Relaxed structures from a DFT study of these cases:
- Mo(CO)6 adsorbed on a full inhibitor layer of pivalic acid (bound by tBuCOOH + OH* → C5H9O2* + H2O; 2.8 per nm²) on amorphous SiO2 with 4.1 OH per nm²
- the reaction [C5H9O2]* + Mo(CO)6 → [C5H9O2]Mo(CO)5* + CO at a full inhibitor layer of pivalic acid (bound by tBuCOOH + OH* → C5H9O2* + H2O; 2.8 per nm²) on amorphous SiO2 with 4.1 OH per nm²
- the reaction Mo(CO)6 → Mo(CO)5* + CO at a full inhibitor layer of pivalic acid (bound by tBuCOOH + OH* → C5H9O2* + H2O; 2.8 per nm²) on amorphous SiO2 with 4.1 OH per nm²
- Mo(CO)6 adsorbed on a full inhibitor layer of pivalic acid (bound by tBuCOOH + OH* → C5H9O2* + H2O; 2.8 per nm²), less one molecule per cell, on amorphous SiO2 with 4.1 OH per nm²
- the reaction [C5H9O2]* + Mo(CO)6 → [C5H9O2]Mo(CO)5* + CO at a full inhibitor layer of pivalic acid (bound by tBuCOOH + OH* → C5H9O2* + H2O; 2.8 per nm²), less one molecule per cell, on amorphous SiO2 with 4.1 OH per nm²
- the reaction Mo(CO)6 → Mo(CO)5* + CO at a full inhibitor layer of pivalic acid (bound by tBuCOOH + OH* → C5H9O2* + H2O; 2.8 per nm²), less one molecule per cell, on amorphous SiO2 with 4.1 OH per nm²

They can include metastable forms and reference structures, such as a clean host or a free molecule. Learned potentials proposed many of the starting structures, and made any amorphous part.

A slab (C21H36MoO69Si29), relaxed in r2SCAN+rVV10 with the first 34 atoms held:
156
Lattice="12.0481 0 0 -0.1842 12.0409 0 0 0 30" pbc="T T F"
H 6.495 8.504 6
H 1.397 2.37 6.221
H 5.891 4.253 6.189
H 11.44 11.547 6.236
O 0.269 11.591 6.618
O 0.771 2.226 6.933
O 8.161 3.645 7.092
H 10.633 4.226 7.212
Si 6.606 3.958 7.436
Si 6.571 8.685 7.449
Si 0.771 0.764 7.654
O 7.192 10.182 7.744
H 2.94 4.14 7.884
Si 9.444 3.98 8.027
O 5.941 2.668 8.148
O 7.549 7.546 8.092
O 5.076 8.57 8.086
O 2.237 0.405 8.21
O 6.488 5.182 8.481
O 9.145 0.083 8.704
O 11.695 0.874 8.784
O 9.067 5.368 8.81
O 3.884 10.753 8.875
O 9.703 2.679 8.951
Si 7.654 6.183 8.968
Si 7.948 10.878 9.001
Si 3.326 0.06 9.346
Si 10.2 1.178 9.301
Si 4.285 9.267 9.312
O 8.806 9.659 9.647
O 2.968 8.441 9.835
O 6.863 11.426 10.101
O 5.329 9.28 10.562
O 2.308 11.819 10.685
Si 3.01 4.301 9.334
O 3.003 5.895 9.481
O 4.47 1.164 9.66
Si 5.36 2.517 9.666
O 4.383 3.75 9.986
O 1.804 3.595 10.158
O 7.312 6.458 10.518
Si 2.844 7.028 10.592
O 6.525 2.616 10.806
O 10.34 1.1 10.897
Si 9.186 9.477 11.218
O 1.41 6.796 11.316
O 10.663 10.027 11.484
O 11.734 3.285 11.556
O 4.132 7.043 11.594
Si 1.303 3.324 11.679
O 9.009 7.969 11.738
Si 7.095 11.502 11.704
O 9.036 3.183 11.761
Si 10.451 2.375 11.901
Si 4.983 8.399 11.926
Si 7.607 2.443 12.002
Si 7.678 7.063 11.963
Si 2.002 0.299 12.13
O 7.96 0.866 12.067
O 8.151 10.354 12.11
O 1.967 1.93 12.221
O 0.307 11.845 12.339
O 6.421 7.95 12.52
O 1.713 4.577 12.652
O 5.839 11.349 12.71
Si 1.18 6.119 12.784
Si 11.439 10.603 12.775
O 4.017 9.267 12.89
O 8.026 5.907 13.018
O 0.32 9.375 13.252
O 2.734 11.62 13.258
O 10.717 1.784 13.363
O 11.726 6.11 13.402
O 7.107 2.779 13.512
O 1.95 7.188 13.755
O 10.381 11.208 13.877
Si 3.37 10.297 13.964
H 7.835 10.141 14.21
Si 1.156 8.5 14.336
Si 10.316 0.682 14.442
Si 5.943 11.322 14.363
Si 8.541 5.785 14.547
O 9.138 4.306 14.743
Si 7.425 1.877 14.834
O 7.149 10.365 14.847
O 6.247 0.782 14.927
O 8.804 1.015 14.885
Si 11.28 6.551 14.936
O 9.694 6.889 14.869
O 2.283 9.517 14.893
O 4.544 10.781 14.946
O 7.215 6.231 15.425
O 0.039 7.923 15.35
H 5.657 8.213 15.381
O 11.914 2.908 15.596
H 9.381 3.984 15.637
O 11.32 0.763 15.756
H 4.575 6.865 15.761
H 11.766 4.53 15.899
H 2.516 1.006 15.995
O 11.655 5.487 16.068
C 12.01 1.847 16.167
O 7.286 2.753 16.207
C 5.123 7.708 16.184
H 1.343 11.675 16.534
H 4.399 8.409 16.604
C 1.962 0.588 16.839
C 7.111 6.259 16.771
H 2.094 3.337 16.997
O 2.277 6.451 16.965
H 7.5 8.901 16.95
O 9.318 2.999 17.113
C 0.88 1.563 17.336
C 8.144 2.754 17.262
C 6.088 7.261 17.28
O 7.812 5.576 17.48
O 10.654 9.5 17.491
H 2.671 0.398 17.647
H 7.123 0.336 17.736
H 5.454 2.233 17.832
C 1.516 2.873 17.797
C 1.651 6.955 17.773
C 6.919 8.467 17.765
H 0.753 3.585 18.119
H 4.709 5.814 18.143
C 11.389 8.879 18.104
H 6.239 9.235 18.14
H 11.483 12.027 18.156
H 8.698 0.494 18.539
C 0.076 0.923 18.474
H 5.903 3.792 18.546
C 5.331 6.653 18.462
C 7.648 0.793 18.578
C 7.506 2.331 18.565
H 2.184 2.675 18.638
C 6.026 2.712 18.627
H 7.594 8.171 18.57
H 11.336 1.597 18.816
H 4.675 7.411 18.898
H 6.02 6.306 19.232
H 0.745 0.72 19.313
O 10.688 5.29 19.254
C 11.373 6.199 19.277
Mo 0.614 7.813 19.33
C 1.938 9.372 19.33
O 2.696 10.229 19.324
H 7.211 0.406 19.5
H 5.618 2.391 19.588
H 9.327 2.681 19.698
C 8.271 2.947 19.733
H 8.196 4.034 19.706
C 1.84 6.791 20.611
H 7.85 2.584 20.673
C 11.666 8.601 20.938
O 2.523 6.223 21.33
O 11.123 9.039 21.843

A slab (C21H36MoO69Si29), relaxed in r2SCAN+rVV10 with the first 34 atoms held:
156
Lattice="12.0481 0 0 -0.1842 12.0409 0 0 0 30" pbc="T T F"
H 6.495 8.504 6
H 1.397 2.37 6.221
H 5.891 4.253 6.189
H 11.44 11.547 6.236
O 0.269 11.591 6.618
O 0.771 2.226 6.933
O 8.161 3.645 7.092
H 10.633 4.226 7.212
Si 6.606 3.958 7.436
Si 6.571 8.685 7.449
Si 0.771 0.764 7.654
O 7.192 10.182 7.744
H 2.94 4.14 7.884
Si 9.444 3.98 8.027
O 5.941 2.668 8.148
O 7.549 7.546 8.092
O 5.076 8.57 8.086
O 2.237 0.405 8.21
O 6.488 5.182 8.481
O 9.145 0.083 8.704
O 11.695 0.874 8.784
O 9.067 5.368 8.81
O 3.884 10.753 8.875
O 9.703 2.679 8.951
Si 7.654 6.183 8.968
Si 7.948 10.878 9.001
Si 3.326 0.06 9.346
Si 10.2 1.178 9.301
Si 4.285 9.267 9.312
O 8.806 9.659 9.647
O 2.968 8.441 9.835
O 6.863 11.426 10.101
O 5.329 9.28 10.562
O 2.308 11.819 10.685
Si 3.007 4.302 9.335
O 2.998 5.896 9.482
O 4.469 1.165 9.659
Si 5.358 2.518 9.663
O 4.381 3.751 9.985
O 1.803 3.599 10.163
O 7.315 6.462 10.516
Si 2.847 7.029 10.594
O 6.524 2.617 10.801
O 10.337 1.1 10.898
Si 9.189 9.482 11.216
O 1.415 6.806 11.324
O 10.666 10.037 11.473
O 11.731 3.282 11.558
O 4.138 7.039 11.591
Si 1.301 3.326 11.683
O 9.019 7.973 11.737
Si 7.093 11.498 11.705
O 9.033 3.179 11.761
Si 10.448 2.373 11.904
Si 4.992 8.393 11.925
Si 7.602 2.444 11.997
Si 7.696 7.057 11.961
Si 2.004 0.3 12.131
O 7.951 0.866 12.071
O 8.153 10.354 12.109
O 1.97 1.933 12.223
O 0.307 11.852 12.345
O 6.429 7.932 12.522
O 1.699 4.583 12.659
O 5.839 11.34 12.713
Si 1.167 6.126 12.787
Si 11.435 10.609 12.77
O 4.024 9.256 12.893
O 8.079 5.89 12.989
O 0.312 9.38 13.251
O 2.74 11.615 13.251
O 10.717 1.787 13.369
O 11.704 6.135 13.383
O 7.09 2.788 13.503
O 1.928 7.186 13.778
O 10.364 11.209 13.864
Si 3.369 10.289 13.96
Si 1.136 8.508 14.347
H 7.848 10.141 14.278
Si 10.3 0.68 14.437
Si 5.936 11.32 14.366
Si 8.562 5.709 14.524
O 9.188 4.237 14.692
Si 7.406 1.88 14.822
O 6.225 0.79 14.918
O 8.786 1.02 14.876
Si 11.294 6.544 14.939
O 9.692 6.808 14.92
O 2.276 9.518 14.885
O 7.138 10.383 14.88
O 4.539 10.773 14.947
H 5.35 7.79 15.232
H 4.645 5.396 15.274
O 7.163 6.026 15.341
O 0 7.947 15.351
H 9.419 3.907 15.59
O 11.934 2.869 15.654
O 11.289 0.734 15.761
H 2.514 0.87 15.901
H 11.834 4.527 15.896
O 11.803 5.493 16.03
C -0.021 1.786 16.18
O 7.28 2.756 16.201
C 5.253 7.847 16.317
C 4.528 5.449 16.357
H 1.294 11.555 16.396
H 3.501 5.752 16.577
H 4.242 8.184 16.559
C 1.958 0.433 16.734
C 6.916 6.029 16.666
H 5.96 8.597 16.677
H 4.688 4.452 16.773
O 8.78 8.812 16.916
H 2.194 3.165 16.973
C 5.496 6.479 16.967
O 9.316 3.035 17.085
C 8.156 2.731 17.24
C 0.931 1.429 17.301
H 2.674 0.173 17.516
O 7.748 5.694 17.477
H 7.412 0.203 17.667
H 5.542 1.907 17.816
C 1.633 2.695 17.782
C 9.417 8.502 17.809
O 1.198 8.889 18.064
H 11.522 11.896 18.106
H 0.917 3.424 18.164
C 0.143 0.773 18.442
H 8.971 0.53 18.454
C 7.895 0.701 18.512
C 7.577 2.213 18.537
C 5.299 6.579 18.476
H 2.331 2.441 18.582
C 6.067 2.42 18.623
H 5.816 3.48 18.58
C 0.213 8.583 18.556
H 4.269 6.872 18.687
H 11.427 1.449 18.832
O 10.913 4.94 18.854
H 5.965 7.326 18.908
H 5.5 5.631 18.975
C 10.769 6.06 19.001
H 0.827 0.524 19.255
H 7.522 0.248 19.433
Mo 10.51 8.052 19.5
H 5.708 2.025 19.575
H 9.363 2.737 19.658
C 8.286 2.885 19.711
H 8.09 3.959 19.711
C 10.233 9.966 20.153
C 8.778 7.475 20.435
H 7.92 2.46 20.647
O 10.07 11.026 20.554
O 7.823 7.143 20.966
C 11.56 7.687 21.217
O 0.083 7.497 22.189

A slab (C15H36O63Si29), relaxed in r2SCAN+rVV10 with the first 34 atoms held:
143
Lattice="12.0481 0 0 -0.1842 12.0409 0 0 0 27.5" pbc="T T F"
H 6.495 8.504 6
H 1.397 2.37 6.221
H 5.891 4.253 6.189
H 11.44 11.547 6.235
O 0.269 11.591 6.618
O 0.771 2.226 6.933
O 8.161 3.645 7.092
H 10.633 4.226 7.212
Si 6.606 3.958 7.436
Si 6.571 8.685 7.449
Si 0.771 0.764 7.654
O 7.192 10.182 7.743
H 2.94 4.14 7.884
Si 9.444 3.98 8.027
O 5.941 2.668 8.148
O 7.549 7.546 8.092
O 5.076 8.57 8.086
O 2.237 0.405 8.21
O 6.488 5.182 8.481
O 9.145 0.083 8.704
O 11.695 0.874 8.784
O 9.067 5.368 8.81
O 3.884 10.753 8.875
O 9.703 2.679 8.951
Si 7.654 6.183 8.968
Si 7.948 10.878 9
Si 3.326 0.06 9.347
Si 10.2 1.178 9.301
Si 4.285 9.267 9.312
O 8.806 9.659 9.647
O 2.968 8.441 9.835
O 6.863 11.426 10.101
O 5.329 9.28 10.562
O 2.308 11.819 10.685
Si 3.006 4.303 9.335
O 2.993 5.896 9.487
O 4.469 1.166 9.66
Si 5.358 2.518 9.666
O 4.381 3.753 9.984
O 1.803 3.6 10.165
O 7.316 6.462 10.516
Si 2.843 7.031 10.598
O 6.517 2.616 10.814
O 10.335 1.098 10.896
Si 9.195 9.482 11.213
O 1.412 6.809 11.33
O 10.671 10.041 11.464
O 11.727 3.284 11.553
O 4.137 7.038 11.592
Si 1.296 3.329 11.684
O 9.023 7.975 11.734
Si 7.096 11.493 11.706
O 9.028 3.177 11.764
Si 10.445 2.373 11.9
Si 4.991 8.393 11.925
Si 7.6 2.438 12.008
Si 7.699 7.06 11.96
Si 2.009 0.305 12.131
O 7.951 0.861 12.072
O 8.161 10.354 12.11
O 1.967 1.937 12.224
O 0.315 11.85 12.347
O 6.43 7.934 12.52
O 1.688 4.586 12.663
O 5.847 11.325 12.718
Si 1.159 6.131 12.795
Si 11.446 10.603 12.762
O 4.02 9.256 12.888
O 8.088 5.9 12.991
O 0.319 9.367 13.229
O 2.752 11.625 13.25
O 10.718 1.778 13.359
O 11.7 6.146 13.4
O 7.104 2.764 13.524
O 1.932 7.186 13.782
O 10.385 11.197 13.867
Si 3.369 10.293 13.955
Si 1.135 8.51 14.342
H 7.847 10.112 14.258
Si 10.327 0.67 14.434
Si 5.947 11.291 14.371
Si 8.555 5.728 14.535
H 4.752 5.459 14.592
O 9.18 4.258 14.702
Si 7.432 1.849 14.837
O 6.255 0.755 14.932
O 8.816 0.995 14.888
O 9.68 6.834 14.934
O 2.267 9.532 14.878
O 7.138 10.328 14.872
O 4.542 10.76 14.948
Si 11.284 6.562 14.957
H 5.407 7.83 15.152
O 7.153 6.047 15.328
O 0.007 7.959 15.356
O 11.917 2.899 15.585
H 9.418 3.926 15.599
C 4.418 5.3 15.618
O 11.342 0.747 15.74
H 3.349 5.522 15.669
H 2.595 1.136 15.824
H 4.563 4.247 15.874
H 11.823 4.541 15.881
O 11.778 5.502 16.046
C 0.001 1.83 16.133
O 7.314 2.709 16.223
C 5.02 7.679 16.16
H 3.964 7.951 16.174
H 1.492 11.733 16.296
C 6.641 5.839 16.56
C 5.168 6.217 16.6
C 2.083 0.639 16.652
H 5.555 8.355 16.83
H 2.095 3.377 16.939
O 9.349 3.08 17.079
C 0.982 1.535 17.247
C 8.204 2.727 17.248
H 2.824 0.422 17.424
O 7.294 5.399 17.472
H 7.417 0.201 17.63
C 1.581 2.848 17.743
H 5.604 1.98 17.894
C 4.615 6.039 18.009
H 3.578 6.379 18.034
H 11.726 11.886 18.049
H 0.81 3.511 18.139
H 9.02 0.463 18.344
H 4.632 4.992 18.313
C 0.268 0.799 18.386
C 7.953 0.66 18.463
H 2.302 2.641 18.536
C 7.673 2.176 18.551
C 6.174 2.417 18.714
H 5.19 6.613 18.737
H 11.502 1.405 18.789
H 5.969 3.486 18.756
H 0.98 0.607 19.19
H 7.614 0.185 19.386
H 5.841 1.962 19.649
H 9.517 2.608 19.617
C 8.448 2.794 19.713
H 8.291 3.872 19.744
H 8.101 2.36 20.652

A slab (C15H36O63Si29), relaxed in r2SCAN+rVV10 with the first 34 atoms held:
143
Lattice="12.0481 0 0 -0.1842 12.0409 0 0 0 27.5" pbc="T T F"
H 6.495 8.504 6
H 1.397 2.37 6.221
H 5.891 4.253 6.189
H 11.44 11.547 6.235
O 0.269 11.591 6.618
O 0.771 2.226 6.933
O 8.161 3.645 7.092
H 10.633 4.226 7.212
Si 6.606 3.958 7.436
Si 6.571 8.685 7.449
Si 0.771 0.764 7.654
O 7.192 10.182 7.743
H 2.94 4.14 7.884
Si 9.444 3.98 8.027
O 5.941 2.668 8.148
O 7.549 7.546 8.092
O 5.076 8.57 8.086
O 2.237 0.405 8.21
O 6.488 5.182 8.481
O 9.145 0.083 8.704
O 11.695 0.874 8.784
O 9.067 5.368 8.81
O 3.884 10.753 8.875
O 9.703 2.679 8.951
Si 7.654 6.183 8.968
Si 7.948 10.878 9
Si 3.326 0.06 9.347
Si 10.2 1.178 9.301
Si 4.285 9.267 9.312
O 8.806 9.659 9.647
O 2.968 8.441 9.835
O 6.863 11.426 10.101
O 5.329 9.28 10.562
O 2.308 11.819 10.685
Si 3.006 4.302 9.335
O 2.994 5.896 9.483
O 4.469 1.165 9.66
Si 5.359 2.518 9.667
O 4.381 3.752 9.985
O 1.802 3.598 10.164
O 7.315 6.461 10.517
Si 2.843 7.029 10.595
O 6.518 2.615 10.815
O 10.336 1.1 10.897
Si 9.194 9.48 11.214
O 1.412 6.804 11.327
O 10.671 10.036 11.47
O 11.728 3.283 11.557
O 4.137 7.037 11.589
Si 1.297 3.327 11.683
O 9.019 7.973 11.736
Si 7.096 11.494 11.704
O 9.028 3.177 11.77
Si 10.446 2.373 11.903
Si 4.986 8.393 11.922
Si 7.599 2.437 12.011
Si 7.69 7.064 11.961
Si 2.01 0.302 12.133
O 7.954 0.86 12.071
O 8.159 10.354 12.109
O 1.967 1.934 12.223
O 0.318 11.842 12.351
O 6.426 7.945 12.518
O 1.696 4.582 12.661
O 5.843 11.33 12.713
Si 1.167 6.127 12.793
Si 11.446 10.598 12.768
O 4.011 9.258 12.88
O 8.059 5.91 13.008
O 0.316 9.362 13.241
O 2.756 11.627 13.255
O 10.717 1.779 13.362
O 11.711 6.135 13.406
O 7.099 2.759 13.527
O 1.941 7.186 13.774
O 10.383 11.197 13.869
Si 3.372 10.29 13.956
H 7.843 10.112 14.203
Si 1.144 8.504 14.345
Si 10.322 0.669 14.436
Si 5.951 11.29 14.364
Si 8.544 5.77 14.547
O 9.129 4.287 14.733
Si 7.426 1.849 14.842
O 7.158 10.333 14.844
O 6.253 0.749 14.938
O 8.81 0.995 14.886
O 9.693 6.86 14.916
O 2.272 9.53 14.881
O 4.553 10.742 14.947
Si 11.29 6.558 14.958
H 5.182 7.673 15.075
O 7.175 6.19 15.37
O 0.025 7.945 15.365
H 4.348 6.166 15.476
O 11.943 2.887 15.592
H 9.387 3.955 15.622
O 11.328 0.746 15.748
H 2.563 0.995 15.932
H 11.812 4.531 15.882
C 4.699 7.118 15.879
C -0.007 1.82 16.15
O 11.738 5.487 16.055
O 7.295 2.704 16.231
H 3.83 7.686 16.214
H 1.382 11.652 16.423
C 6.871 6.096 16.679
H 6.77 8.764 16.705
C 2.007 0.549 16.76
H 2.139 3.291 16.963
O 9.345 3.027 17.074
C 5.65 6.919 17.059
C 0.934 1.514 17.295
C 8.182 2.744 17.256
O 7.545 5.458 17.452
C 6.208 8.284 17.507
H 2.718 0.324 17.558
H 7.312 0.278 17.818
C 1.581 2.813 17.769
H 5.371 8.937 17.769
H 5.553 2.088 17.924
H 4.472 5.304 17.913
H 0.833 3.522 18.125
H 11.577 11.947 18.117
C 4.92 6.251 18.222
C 0.151 0.851 18.435
H 6.853 8.172 18.38
H 8.918 0.55 18.526
C 7.856 0.784 18.62
C 7.616 2.308 18.588
H 2.272 2.596 18.587
H 5.928 3.663 18.64
H 4.115 6.903 18.567
C 6.12 2.593 18.705
H 11.401 1.507 18.788
H 5.597 6.061 19.055
H 0.829 0.657 19.269
H 7.498 0.393 19.574
H 9.454 2.776 19.644
H 5.767 2.237 19.674
C 8.389 2.991 19.713
H 8.257 4.072 19.663
H 8.021 2.633 20.676

A slab (C21H36MoO69Si29), relaxed in r2SCAN+rVV10 with the first 34 atoms held:
156
Lattice="12.0481 0 0 -0.1842 12.0409 0 0 0 30" pbc="T T F"
H 6.495 8.504 6
H 1.397 2.37 6.221
H 5.891 4.253 6.189
H 11.44 11.547 6.235
O 0.269 11.591 6.618
O 0.771 2.226 6.933
O 8.161 3.645 7.092
H 10.633 4.226 7.212
Si 6.606 3.958 7.436
Si 6.571 8.685 7.449
Si 0.771 0.764 7.654
O 7.192 10.182 7.744
H 2.94 4.14 7.884
Si 9.444 3.98 8.027
O 5.941 2.668 8.148
O 7.549 7.546 8.092
O 5.076 8.57 8.086
O 2.237 0.405 8.21
O 6.488 5.182 8.481
O 9.145 0.083 8.704
O 11.695 0.874 8.784
O 9.067 5.368 8.81
O 3.884 10.753 8.875
O 9.703 2.679 8.951
Si 7.654 6.183 8.968
Si 7.948 10.878 9.001
Si 3.326 0.06 9.346
Si 10.2 1.178 9.301
Si 4.285 9.267 9.312
O 8.806 9.659 9.647
O 2.968 8.441 9.835
O 6.863 11.426 10.101
O 5.329 9.28 10.562
O 2.308 11.819 10.685
Si 3.007 4.308 9.332
O 2.987 5.901 9.487
O 4.467 1.168 9.66
Si 5.355 2.521 9.66
O 4.379 3.755 9.984
O 1.8 3.603 10.152
O 7.337 6.453 10.525
Si 2.837 7.033 10.602
O 6.533 2.626 10.781
O 10.345 1.112 10.902
Si 9.196 9.491 11.215
O 1.403 6.794 11.34
O 10.668 10.067 11.462
O 11.744 3.297 11.559
O 4.131 7.04 11.594
Si 1.314 3.331 11.675
O 9.029 7.983 11.742
Si 7.098 11.503 11.701
O 9.041 3.192 11.754
Si 10.458 2.39 11.905
Si 4.992 8.393 11.925
Si 7.605 2.459 11.982
Si 7.707 7.062 11.97
Si 2.02 0.311 12.133
O 7.943 0.878 12.068
O 8.164 10.366 12.107
O 1.99 1.944 12.211
O 0.321 11.873 12.361
O 6.432 7.935 12.513
O 1.735 4.578 12.657
O 5.841 11.316 12.695
Si 1.192 6.115 12.813
Si 11.423 10.645 12.767
O 4.018 9.262 12.879
O 8.099 5.917 13.026
O 0.283 9.398 13.245
O 2.775 11.642 13.246
O 10.725 1.84 13.387
O 7.08 2.829 13.472
O 11.763 6.04 13.503
O 1.942 7.216 13.762
O 10.338 11.261 13.838
Si 3.386 10.306 13.95
Si 1.147 8.543 14.319
H 7.893 10.202 14.26
Si 5.948 11.315 14.346
Si 10.267 0.725 14.439
O 4.338 3.831 14.632
Si 8.532 5.799 14.585
O 6.199 0.8 14.845
Si 7.356 1.919 14.795
O 8.754 1.086 14.863
O 9.093 4.317 14.869
O 9.721 6.859 14.935
O 2.27 9.559 14.859
O 7.17 10.402 14.865
O 4.566 10.751 14.943
C 3.584 3.063 14.965
Si 11.308 6.576 14.998
H 5.289 7.974 15.22
O 0.034 7.97 15.34
O 7.165 6.291 15.362
H 4.452 6.439 15.487
O 11.224 0.734 15.773
H 9.2 4.009 15.795
O 11.703 2.902 16.016
C 4.797 7.355 15.971
O 7.137 2.794 16.149
H 2.333 0.806 16.247
H 11.731 4.617 16.176
O 11.771 5.598 16.222
H 3.929 7.898 16.347
C 11.839 1.76 16.395
H 1.064 11.472 16.55
C 6.976 6.292 16.704
C 1.705 0.315 16.994
H 6.807 8.963 16.997
C 5.738 7.059 17.137
H 7.12 0.06 17.307
C 7.857 2.65 17.303
O 9.008 3.009 17.34
H 5.204 1.713 17.373
O 7.759 5.751 17.448
C 0.643 1.28 17.548
H 1.923 3.033 17.522
C 6.249 8.384 17.735
H 4.572 5.346 17.8
O 9.587 8.701 17.766
H 2.162 12.025 17.813
C 10.378 7.891 17.944
O 1.948 8.914 17.88
C 1.19 8.057 17.99
H 5.387 8.974 18.055
H 11.137 11.706 18.09
C 1.297 2.475 18.22
C 5.011 6.256 18.216
C 7.456 0.462 18.265
C 5.591 2.146 18.295
H 5.32 3.203 18.328
H 8.531 0.298 18.354
C 7.104 1.958 18.421
Mo 11.896 6.604 18.442
C 11.783 0.541 18.545
H 0.541 3.152 18.617
H 4.202 6.858 18.63
H 6.893 8.2 18.596
H 10.998 1.202 18.92
H 1.923 2.142 19.049
H 5.687 5.979 19.026
H 5.105 1.649 19.137
H 6.771 11.943 19.057
C 10.59 5.236 19.246
C 1.428 5.531 19.153
H 0.337 0.211 19.393
O 2.323 5.041 19.677
C 7.602 2.467 19.77
H 8.674 2.314 19.88
H 7.404 3.533 19.884
O 9.93 4.557 19.886
C 11.86 7.422 20.201
H 7.088 1.928 20.567
O 11.827 7.912 21.246

A slab (C20H36MoO68Si29), relaxed in r2SCAN+rVV10 with the first 34 atoms held:
154
Lattice="12.0481 0 0 -0.1842 12.0409 0 0 0 30" pbc="T T F"
H 6.495 8.504 6
H 1.397 2.37 6.221
H 5.891 4.253 6.189
H 11.44 11.547 6.235
O 0.269 11.591 6.618
O 0.771 2.226 6.933
O 8.161 3.645 7.092
H 10.633 4.226 7.212
Si 6.606 3.958 7.436
Si 6.571 8.685 7.449
Si 0.771 0.764 7.654
O 7.192 10.182 7.744
H 2.94 4.14 7.884
Si 9.444 3.98 8.027
O 5.941 2.668 8.148
O 7.549 7.546 8.092
O 5.076 8.57 8.086
O 2.237 0.405 8.21
O 6.488 5.182 8.481
O 9.145 0.083 8.704
O 11.695 0.874 8.784
O 9.067 5.368 8.81
O 3.884 10.753 8.875
O 9.703 2.679 8.951
Si 7.654 6.183 8.968
Si 7.948 10.878 9.001
Si 3.326 0.06 9.346
Si 10.2 1.178 9.301
Si 4.285 9.267 9.312
O 8.806 9.659 9.647
O 2.968 8.441 9.835
O 6.863 11.426 10.101
O 5.329 9.28 10.562
O 2.308 11.819 10.685
Si 3.006 4.307 9.333
O 2.978 5.899 9.489
O 4.466 1.169 9.66
Si 5.356 2.522 9.663
O 4.381 3.758 9.982
O 1.803 3.595 10.155
O 7.333 6.455 10.523
Si 2.834 7.033 10.603
O 6.528 2.627 10.792
O 10.341 1.11 10.902
Si 9.197 9.489 11.214
O 1.403 6.797 11.346
O 10.67 10.062 11.461
O 11.742 3.295 11.557
O 4.131 7.038 11.591
Si 1.312 3.328 11.678
O 9.027 7.982 11.741
Si 7.097 11.5 11.702
O 9.036 3.188 11.763
Si 10.455 2.388 11.904
Si 4.99 8.392 11.923
Si 7.601 2.456 11.994
Si 7.703 7.063 11.968
Si 2.021 0.309 12.133
O 7.939 0.875 12.073
O 8.168 10.367 12.107
O 1.986 1.941 12.219
O 0.322 11.872 12.357
O 6.43 7.937 12.514
O 1.729 4.577 12.658
O 5.842 11.307 12.696
Si 1.189 6.112 12.818
Si 11.432 10.638 12.762
O 4.012 9.257 12.876
O 8.087 5.916 13.022
O 0.303 9.395 13.227
O 2.774 11.637 13.247
O 10.729 1.83 13.381
O 7.084 2.816 13.492
O 11.758 6.042 13.506
O 1.941 7.208 13.771
O 10.355 11.248 13.846
Si 3.386 10.3 13.95
Si 1.15 8.54 14.316
H 7.899 10.184 14.258
Si 5.953 11.298 14.347
Si 10.284 0.715 14.437
Si 8.521 5.808 14.582
Si 7.37 1.896 14.809
O 6.213 0.779 14.856
O 8.77 1.065 14.865
O 9.089 4.331 14.87
O 9.704 6.88 14.915
O 2.272 9.554 14.863
O 7.173 10.379 14.86
O 4.569 10.735 14.943
Si 11.29 6.591 14.992
H 5.054 7.68 15.196
O 0.021 7.984 15.328
O 7.147 6.287 15.358
H 4.395 6.086 15.586
O 11.262 0.749 15.76
H 9.205 4.025 15.796
O 11.68 2.936 15.949
H 2.449 1.184 15.972
C 4.662 7.06 16.003
O 7.183 2.753 16.181
H 11.705 4.644 16.182
O 11.731 5.625 16.233
H 1.365 11.716 16.249
C 11.884 1.804 16.326
H 3.755 7.531 16.387
C 1.932 0.58 16.722
C 6.955 6.247 16.699
H 6.588 8.894 16.829
C 5.673 6.929 17.142
H 7.139 12.011 17.194
C 7.948 2.599 17.306
O 9.073 3.032 17.327
C 0.805 1.375 17.405
H 5.346 1.553 17.436
H 1.875 3.267 17.393
O 7.772 5.743 17.433
H 2.662 0.279 17.476
C 6.093 8.333 17.623
O 9.471 8.742 17.685
C 10.269 7.945 17.884
H 5.195 8.879 17.923
O 1.829 8.997 17.876
H 11.554 11.616 17.946
H 4.689 5.177 17.975
C 1.081 8.13 17.988
C 1.361 2.61 18.096
H 8.777 0.221 18.175
C 7.692 0.339 18.152
C 5.067 6.146 18.307
C 0.075 0.479 18.416
C 7.283 1.806 18.413
C 5.759 1.933 18.371
Mo 11.784 6.679 18.441
H 5.448 2.972 18.495
H 6.768 8.263 18.477
H 0.557 3.178 18.567
H 4.229 6.707 18.722
H 11.293 1.015 18.882
H 2.069 2.317 18.872
H 7.077 11.756 18.938
H 5.801 5.983 19.096
H 0.774 0.187 19.201
H 5.337 1.354 19.195
C 10.445 5.345 19.246
C 1.296 5.62 19.212
H 8.908 2.177 19.808
C 7.823 2.254 19.768
O 2.177 5.139 19.769
O 9.75 4.707 19.891
H 7.554 3.29 19.973
C 11.704 7.538 20.179
H 7.397 1.621 20.548
O 11.645 8.053 21.211
